Relaxed structures: Sr2IrH5

In Sr2IrH5, every Sr atom was replaced by Ca or Ba. Each began in the structure of Sr2IrH5, and the atoms and the lattice relaxed within its symmetry.

Sr2IrH5 (I4mm), relaxed in SOGGA (VASP):
{"group": "I4mm", "cell": {"a": 5.267, "c": 7.734}, "sites": [["H", "2a", 0, 0, 0.0171], ["H", "8c", 0.2264, 0.2264, 0.2566], ["Ir", "2a", 0, 0, 0.2452], ["Sr", "4b", 0, 0.5, 0.0027]]}

Sr2IrH5 (I4mm), relaxed in HSE12s (VASP):
{"group": "I4mm", "cell": {"a": 5.32, "c": 7.816}, "sites": [["H", "2a", 0, 0, 0.0207], ["H", "8c", 0.223, 0.223, 0.2562], ["Ir", "2a", 0, 0, 0.2452], ["Sr", "4b", 0, 0.5, 0.0017]]}

Ca2IrH5 (I4mm), relaxed in PBEsol (Quantum ESPRESSO):
{"group": "I4mm", "cell": {"a": 4.988, "c": 7.358}, "sites": [["Ca", "4b", 0, 0.5, 0.0026], ["H", "2a", 0, 0, 0.0083], ["H", "8c", 0.238, 0.238, 0.2585], ["Ir", "2a", 0, 0, 0.2465]]}

Ca2IrH5 (I4mm), relaxed in SOGGA (VASP):
{"group": "I4mm", "cell": {"a": 4.978, "c": 7.348}, "sites": [["Ca", "4b", 0, 0.5, 0.003], ["H", "2a", 0, 0, 0.0081], ["H", "8c", 0.2389, 0.2389, 0.2584], ["Ir", "2a", 0, 0, 0.2464]]}

Ca2IrH5 (I4mm), relaxed in HSE12s (VASP):
{"group": "I4mm", "cell": {"a": 5.034, "c": 7.439}, "sites": [["Ca", "4b", 0, 0.5, 0.0018], ["H", "2a", 0, 0, 0.0128], ["H", "8c", 0.2346, 0.2346, 0.2579], ["Ir", "2a", 0, 0, 0.2463]]}

Ca2IrH5 (I4mm), relaxed in LDA (SIESTA):
{"group": "I4mm", "cell": {"a": 4.933, "c": 7.289}, "sites": [["Ca", "4b", 0, 0.5, 0.0027], ["H", "2a", 0, 0, 0.0071], ["H", "8c", 0.2401, 0.2401, 0.2588], ["Ir", "2a", 0, 0, 0.2467]]}

Ba2IrH5 (I4mm), relaxed in PBEsol (Quantum ESPRESSO) (doubtful: two programs disagree under PBEsol):
{"group": "I4mm", "cell": {"a": 5.575, "c": 8.152}, "sites": [["Ba", "4b", 0, 0.5, 0.0024], ["H", "2a", 0, 0, 0.0272], ["H", "8c", 0.2141, 0.2141, 0.2542], ["Ir", "2a", 0, 0, 0.2452]]}

Ba2IrH5 (I4mm), relaxed in SOGGA (VASP):
{"group": "I4mm", "cell": {"a": 5.535, "c": 8.099}, "sites": [["Ba", "4b", 0, 0.5, 0.0027], ["H", "2a", 0, 0, 0.0262], ["H", "8c", 0.2159, 0.2159, 0.2543], ["Ir", "2a", 0, 0, 0.2455]]}

Ba2IrH5 (I4mm), relaxed in HSE12s (VASP):
{"group": "I4mm", "cell": {"a": 5.615, "c": 8.221}, "sites": [["Ba", "4b", 0, 0.5, 0.0016], ["H", "2a", 0, 0, 0.0296], ["H", "8c", 0.212, 0.212, 0.2541], ["Ir", "2a", 0, 0, 0.2449]]}

Ba2IrH5 (I4mm), relaxed in LDA (SIESTA):
{"group": "I4mm", "cell": {"a": 5.513, "c": 8.091}, "sites": [["Ba", "4b", 0, 0.5, 0.0023], ["H", "2a", 0, 0, 0.0268], ["H", "8c", 0.2159, 0.2159, 0.2543], ["Ir", "2a", 0, 0, 0.2454]]}

Ba2IrH5 (I4mm), held on the lattice of Sr2IrH5, relaxed in r2SCAN (VASP):
{"group": "I4mm", "cell": {"a": 5.33, "c": 7.838}, "sites": [["Ba", "4b", 0, 0.5, 0.0027], ["H", "2a", 0, 0, 0.0158], ["H", "8c", 0.2231, 0.2231, 0.2556], ["Ir", "2a", 0, 0, 0.2507]]}

Ba2IrH5 (I4mm), held on the lattice of Sr2IrH5, relaxed in PBEsol (Quantum ESPRESSO):
{"group": "I4mm", "cell": {"a": 5.277, "c": 7.745}, "sites": [["Ba", "4b", 0, 0.5, 0.0034], ["H", "2a", 0, 0, 0.0148], ["H", "8c", 0.2257, 0.2257, 0.2556], ["Ir", "2a", 0, 0, 0.2504]]}

Ba2IrH5 (I4mm), held on the lattice of Sr2IrH5, relaxed in SOGGA (VASP):
{"group": "I4mm", "cell": {"a": 5.267, "c": 7.734}, "sites": [["Ba", "4b", 0, 0.5, 0.0034], ["H", "2a", 0, 0, 0.0151], ["H", "8c", 0.2266, 0.2266, 0.2555], ["Ir", "2a", 0, 0, 0.2502]]}

Ba2IrH5 (I4mm), held on the lattice of Sr2IrH5, relaxed in HSE12s (VASP):
{"group": "I4mm", "cell": {"a": 5.319, "c": 7.815}, "sites": [["Ba", "4b", 0, 0.5, 0.0026], ["H", "2a", 0, 0, 0.0172], ["H", "8c", 0.223, 0.223, 0.2555], ["Ir", "2a", 0, 0, 0.2496]]}

Ba2IrH5 (I4mm), held on the lattice of Sr2IrH5, relaxed in LDA (SIESTA):
{"group": "I4mm", "cell": {"a": 5.227, "c": 7.681}, "sites": [["Ba", "4b", 0, 0.5, 0.0034], ["H", "2a", 0, 0, 0.0144], ["H", "8c", 0.2273, 0.2273, 0.2556], ["Ir", "2a", 0, 0, 0.2506]]}
